Relaxed structures: amorphous Ti87Bi8Zr5 oxide

A learned potential made each cell by melting and quenching, and DFT then relaxed it at 0 K.

A cell of the glass, with its volume free (Bi4O66Ti29Zr), relaxed in r2SCAN+rVV10:
100
Lattice="10.5987 0 0 0 10.5987 0 0 0 10.5987" pbc="T T T"
Ti 2.875 3.513 0.106
O 0.207 5.929 0.159
O 5.536 0.69 0.401
O 3.402 1.726 0.538
O 3.286 6.77 0.491
O 9.034 8.042 0.537
O 8.284 1.245 0.73
Ti 6.196 4.505 0.672
Ti 8.405 9.929 0.784
O 8.33 4.036 1.043
Ti 1.422 9.937 0.983
O 4.398 3.959 1.063
Ti 10.409 4.266 1.086
O 3.243 9.515 1.149
O 1.556 3.764 1.242
Ti 5.216 9.651 1.27
Ti 10.439 7.345 1.501
O 6.356 2.855 1.829
O 6.369 5.843 1.758
O 10.06 10.071 1.787
Ti 4.711 1.988 1.893
O 7.08 9.437 1.918
Ti 3.166 7.582 2.105
O 1.396 8.179 2.378
O 1.536 0.491 2.473
O 10.418 5.598 2.506
O 10.031 3.085 2.621
Ti 8.021 2.975 2.748
O 4.84 8.315 2.667
O 5.051 0.319 2.785
O 9.384 7.706 3.084
Bi 6.798 7.378 3.195
Ti 10.349 0.551 3.325
O 8.596 1.278 3.363
O 3.328 6.359 3.418
O 3.746 2.168 3.595
Bi 3.159 0.087 4.012
O 8.17 4.306 4.031
Ti 10.343 4.46 4.016
O 6.516 2.377 4.366
O 1.411 3.928 4.395
Bi 7.043 0.257 4.644
O 9.757 9.943 4.552
O 4.708 4.402 4.746
Ti 9.767 7.913 4.784
O 1.096 0.936 4.893
Ti 4.01 6.061 5.062
Ti 4.746 2.724 5.245
O 5.59 7.034 5.191
O 10.108 5.962 5.346
O 8.034 7.844 5.286
O 9.904 3.07 5.357
O 0.822 8.482 5.608
O 4.837 0.645 5.682
Ti 1.098 2.727 5.767
Zr 7.853 3.43 5.961
O 2.558 6.494 6.05
O 7.953 1.351 6.297
O 3.04 2.694 6.324
O 3.615 9.013 6.329
Ti 0.286 10.282 6.377
Ti 6.944 7.142 6.718
O 5.932 3.006 6.791
O 6.682 9.559 6.782
O 6.826 5.299 6.852
Ti 2.202 8.031 6.96
O 1.071 4.184 7.128
O 9.293 9.828 7.149
Ti 4.899 10.087 7.132
O 0.52 1.411 7.234
Ti 10.119 5.553 7.176
O 4.169 5.03 7.396
O 9.012 4.211 7.489
O 8.732 6.914 7.609
Ti 2.776 3.858 7.828
O 1.177 9.485 7.768
Ti 7.771 0.228 7.875
O 5.672 7.619 7.954
Ti 5.699 4.316 8.127
O 0.73 6.733 8.161
O 6.051 0.817 8.361
O 3.725 10.594 8.551
O 8.93 1.552 8.726
O 3.063 7.583 8.686
O 4.328 3.057 8.931
Bi 9.816 8.427 8.88
Ti 0.364 1.717 9.061
O 1.978 2.562 9.135
Ti 4.587 1.243 9.454
O 2.478 4.953 9.464
Ti 4.751 7.208 9.479
O 8.059 9.84 9.539
O 6.815 3.445 9.591
O 5.571 5.554 9.728
Ti 1.789 6.645 9.802
O 10.183 3.159 10.113
O 0.716 0.338 10.181
Ti 8.358 2.594 10.154
O 5.479 8.467 10.489
O 0.977 8.265 10.591

A cell of the glass, with its volume free (Bi4O66Ti29Zr), relaxed in r2SCAN+rVV10:
100
Lattice="10.6524 0 0 0 10.6524 0 0 0 10.6524" pbc="T T T"
Ti 2.28 8.502 0.227
Ti 5.36 9.251 0.223
O 7.282 6.028 0.349
O 6.31 2.457 0.53
O 4.939 7.378 0.607
O 0.955 9.633 0.669
Ti 4.762 3.326 0.823
O 3.642 9.848 0.802
Bi 2.371 1.015 0.887
Ti 10.621 3.833 1.432
O 9.502 5.207 1.351
Ti 9.902 9.036 1.422
O 6.465 9.832 1.423
O 2.617 7.302 1.614
O 9.389 2.529 2.02
O 3.763 2.291 2.083
Ti 8.182 6.271 2.063
Bi 7.448 1.37 2.242
Ti 4.354 6.637 2.215
O 8.185 8.133 2.212
O 4.306 4.696 2.27
O 0.054 7.641 2.282
O 9.517 10.619 2.272
O 1.305 5.03 2.467
O 1.098 2.603 2.574
O 6.306 6.074 2.796
O 1.59 0.199 2.892
Ti 1.381 6.78 3.104
Ti 10.503 1.305 3.202
O 4.898 8.143 3.231
Ti 6.651 8.793 3.234
O 6.798 3.261 3.386
Zr 2.702 3.697 3.476
O 8.73 6.033 3.78
O 3.201 6.355 3.826
O 6.361 10.443 3.917
Ti 5.833 4.669 3.959
O 8.607 1.355 4.337
O 1.962 8.511 4.253
Ti 2.208 0.09 4.593
O 2.955 1.804 4.788
O 9.502 3.723 4.827
O 4.294 3.963 4.829
O 0.404 6.58 4.85
O 7.301 8.099 4.797
O 0.435 0.98 4.894
Ti 3.791 7.858 4.943
O 3.951 9.824 4.952
Ti 7.873 2.974 5.149
O 1.551 4.16 5.122
Ti 8.865 7.235 5.13
O 9.933 8.848 5.429
O 5.746 1.877 5.549
O 5.128 6.625 5.531
O 6.786 4.579 5.558
Ti 0.002 4.829 5.64
Ti 5.57 0.031 5.657
Ti 0.973 8.217 5.869
Ti 4.048 2.513 6.198
Bi 9.269 0.393 6.283
O 8.989 5.978 6.427
O 1.657 10.018 6.392
O 2.837 7.576 6.508
O 7.217 10.39 6.456
O 8.133 2.384 6.821
Ti 5.599 5.537 6.882
O 4.156 0.824 7.029
O 5.307 9.202 7.158
O 5.039 3.76 7.437
O 10.538 4.358 7.484
O 0.659 7.273 7.466
O 2.657 3.033 7.655
O 8.511 8.389 7.819
Ti 1.189 0.242 7.997
O 0.27 1.806 8.05
O 4.28 6.079 8.13
Ti 8.779 5.097 8.208
O 6.908 5.827 8.168
Ti 7.11 9.468 8.199
Ti 2.373 6.955 8.321
Ti 4.107 10.05 8.277
O 0.05 9.71 8.526
Ti 0.99 3.4 8.585
Bi 6.951 2.173 8.802
Ti 3.767 4.229 8.818
O 7.964 0.27 8.911
O 2.134 5.138 8.901
Ti 9.97 7.981 8.93
O 2.552 0.266 9.138
O 3.369 8.429 9.144
O 8.406 3.638 9.207
O 9.543 6.191 9.288
O 5.357 10.563 9.445
O 6.385 8.262 9.519
O 1.226 7.449 9.802
Ti 6.069 6.405 9.881
O 3.639 2.803 10.119
O 4.968 4.836 10.247
O 0.651 3.36 10.427
O 9.252 8.603 10.481
